Relaxed structures from a DFT study of AlO adsorbed on Mo(111)

They can include metastable forms and reference structures, such as a clean host or a free molecule. Learned potentials proposed many of the starting structures, and made any amorphous part.

A slab (AlMo84O), relaxed in rev-vdW-DF2 with the first 42 atoms held:
86
Lattice="11.7814 0 0 -5.8907 10.203 0 0 0 25" pbc="T T F"
Mo 9.257 0.486 6
Mo 1.683 1.943 6
Mo 5.891 3.401 6
Mo -1.683 4.859 6
Mo 2.525 6.316 6
Mo 6.732 7.774 6
Mo -0.841 9.231 6
Mo 6.732 0.972 6.909
Mo -0.841 2.429 6.909
Mo 3.366 3.887 6.909
Mo 7.574 5.344 6.909
Mo 0 6.802 6.909
Mo 4.208 8.26 6.909
Mo -3.366 9.717 6.909
Mo 0 0 7.818
Mo 4.208 1.458 7.818
Mo 8.415 2.915 7.818
Mo 0.842 4.373 7.818
Mo 5.049 5.83 7.818
Mo -2.525 7.288 7.818
Mo 1.683 8.745 7.818
Mo 9.257 0.486 8.727
Mo 1.683 1.943 8.727
Mo 5.891 3.401 8.727
Mo -1.683 4.859 8.727
Mo 2.525 6.316 8.727
Mo 6.732 7.774 8.727
Mo -0.841 9.231 8.727
Mo 6.732 0.972 9.636
Mo -0.841 2.429 9.636
Mo 3.366 3.887 9.636
Mo 7.574 5.344 9.636
Mo 0 6.802 9.636
Mo 4.208 8.26 9.636
Mo -3.366 9.717 9.636
Mo 0 0 10.545
Mo 4.208 1.458 10.545
Mo 8.415 2.915 10.545
Mo 0.842 4.373 10.545
Mo 5.049 5.83 10.545
Mo -2.525 7.288 10.545
Mo 1.683 8.745 10.545
Mo 9.256 0.476 11.466
Mo 1.684 1.944 11.466
Mo 5.883 3.402 11.464
Mo -1.681 4.862 11.451
Mo 2.526 6.317 11.468
Mo 6.731 7.779 11.467
Mo -0.837 9.232 11.472
Mo 6.732 0.961 12.403
Mo -0.838 2.414 12.385
Mo 3.368 3.886 12.401
Mo 7.562 5.343 12.383
Mo 0.004 6.802 12.4
Mo 4.201 8.254 12.405
Mo -3.367 9.714 12.401
Mo 8.401 2.9 13.233
Mo 11.765 0.013 13.29
Mo 4.211 1.452 13.291
Mo 0.843 4.371 13.287
Mo 5.06 5.829 13.293
Mo -2.533 7.292 13.289
Mo 1.666 8.731 13.308
Mo -1.711 4.824 14.167
Mo 9.225 0.51 14.287
Mo 1.7 1.944 14.282
Mo 5.922 3.389 14.278
Mo 2.524 6.307 14.297
Mo 6.721 7.8 14.284
Mo -0.854 9.217 14.302
Mo 6.729 0.966 15.031
Mo -0.856 2.456 15.027
Mo 3.398 3.886 15.02
Mo 7.598 5.337 15.024
Mo 4.2 8.261 15.02
Mo -3.382 9.743 15.025
Mo -0.021 6.773 15.075
Mo 11.767 0.013 15.741
Mo 4.202 1.458 15.74
Mo 5.058 5.845 15.745
Mo 0.862 4.349 15.762
Mo -2.568 7.301 15.758
Mo 1.687 8.738 15.761
Mo 8.423 2.93 15.911
Al -1.675 4.865 16.855
O 9.021 3.613 17.567

A slab (AlMo84O), relaxed in rev-vdW-DF2 with the first 42 atoms held:
86
Lattice="11.7814 0 0 -5.8907 10.203 0 0 0 25" pbc="T T F"
Mo 9.257 0.486 6
Mo 1.683 1.943 6
Mo 5.891 3.401 6
Mo -1.683 4.859 6
Mo 2.525 6.316 6
Mo 6.732 7.774 6
Mo -0.841 9.231 6
Mo 6.732 0.972 6.909
Mo -0.841 2.429 6.909
Mo 3.366 3.887 6.909
Mo 7.574 5.344 6.909
Mo 0 6.802 6.909
Mo 4.208 8.26 6.909
Mo -3.366 9.717 6.909
Mo 0 0 7.818
Mo 4.208 1.458 7.818
Mo 8.415 2.915 7.818
Mo 0.842 4.373 7.818
Mo 5.049 5.83 7.818
Mo -2.525 7.288 7.818
Mo 1.683 8.745 7.818
Mo 9.257 0.486 8.727
Mo 1.683 1.943 8.727
Mo 5.891 3.401 8.727
Mo -1.683 4.859 8.727
Mo 2.525 6.316 8.727
Mo 6.732 7.774 8.727
Mo -0.841 9.231 8.727
Mo 6.732 0.972 9.636
Mo -0.841 2.429 9.636
Mo 3.366 3.887 9.636
Mo 7.574 5.344 9.636
Mo 0 6.802 9.636
Mo 4.208 8.26 9.636
Mo -3.366 9.717 9.636
Mo 0 0 10.545
Mo 4.208 1.458 10.545
Mo 8.415 2.915 10.545
Mo 0.842 4.373 10.545
Mo 5.049 5.83 10.545
Mo -2.525 7.288 10.545
Mo 1.683 8.745 10.545
Mo 2.532 6.318 11.444
Mo 9.26 0.484 11.47
Mo 1.682 1.939 11.473
Mo 5.891 3.403 11.469
Mo -1.683 4.859 11.464
Mo 6.734 7.774 11.467
Mo -0.843 9.236 11.467
Mo 6.729 0.965 12.403
Mo -0.841 2.424 12.399
Mo 3.37 3.872 12.386
Mo 7.576 5.343 12.396
Mo -0.012 6.804 12.377
Mo 4.224 8.261 12.382
Mo -3.371 9.71 12.399
Mo 4.196 1.471 13.303
Mo 8.408 2.917 13.293
Mo 0.832 4.37 13.283
Mo 5.053 5.842 13.309
Mo -2.511 7.286 13.3
Mo 1.687 8.757 13.291
Mo 5.872 10.179 13.308
Mo 2.523 6.312 14.099
Mo 9.241 0.458 14.264
Mo 1.666 1.938 14.29
Mo 5.88 3.407 14.288
Mo -1.684 4.858 14.279
Mo 6.718 7.763 14.294
Mo -0.855 9.239 14.275
Mo 6.718 0.971 15.026
Mo -0.865 2.408 15.021
Mo 7.601 5.343 15.024
Mo -3.372 9.709 15.022
Mo 3.352 3.898 15.07
Mo 0.028 6.817 15.056
Mo 4.185 8.255 15.135
Mo 8.412 2.918 15.741
Mo 0.025 0.029 15.766
Mo 4.195 1.444 15.759
Mo 0.809 4.364 15.77
Mo 5.122 5.74 15.777
Mo -2.525 7.288 15.759
Mo 1.657 8.742 15.803
Al 2.488 6.223 16.773
O 3.14 7.921 17.005
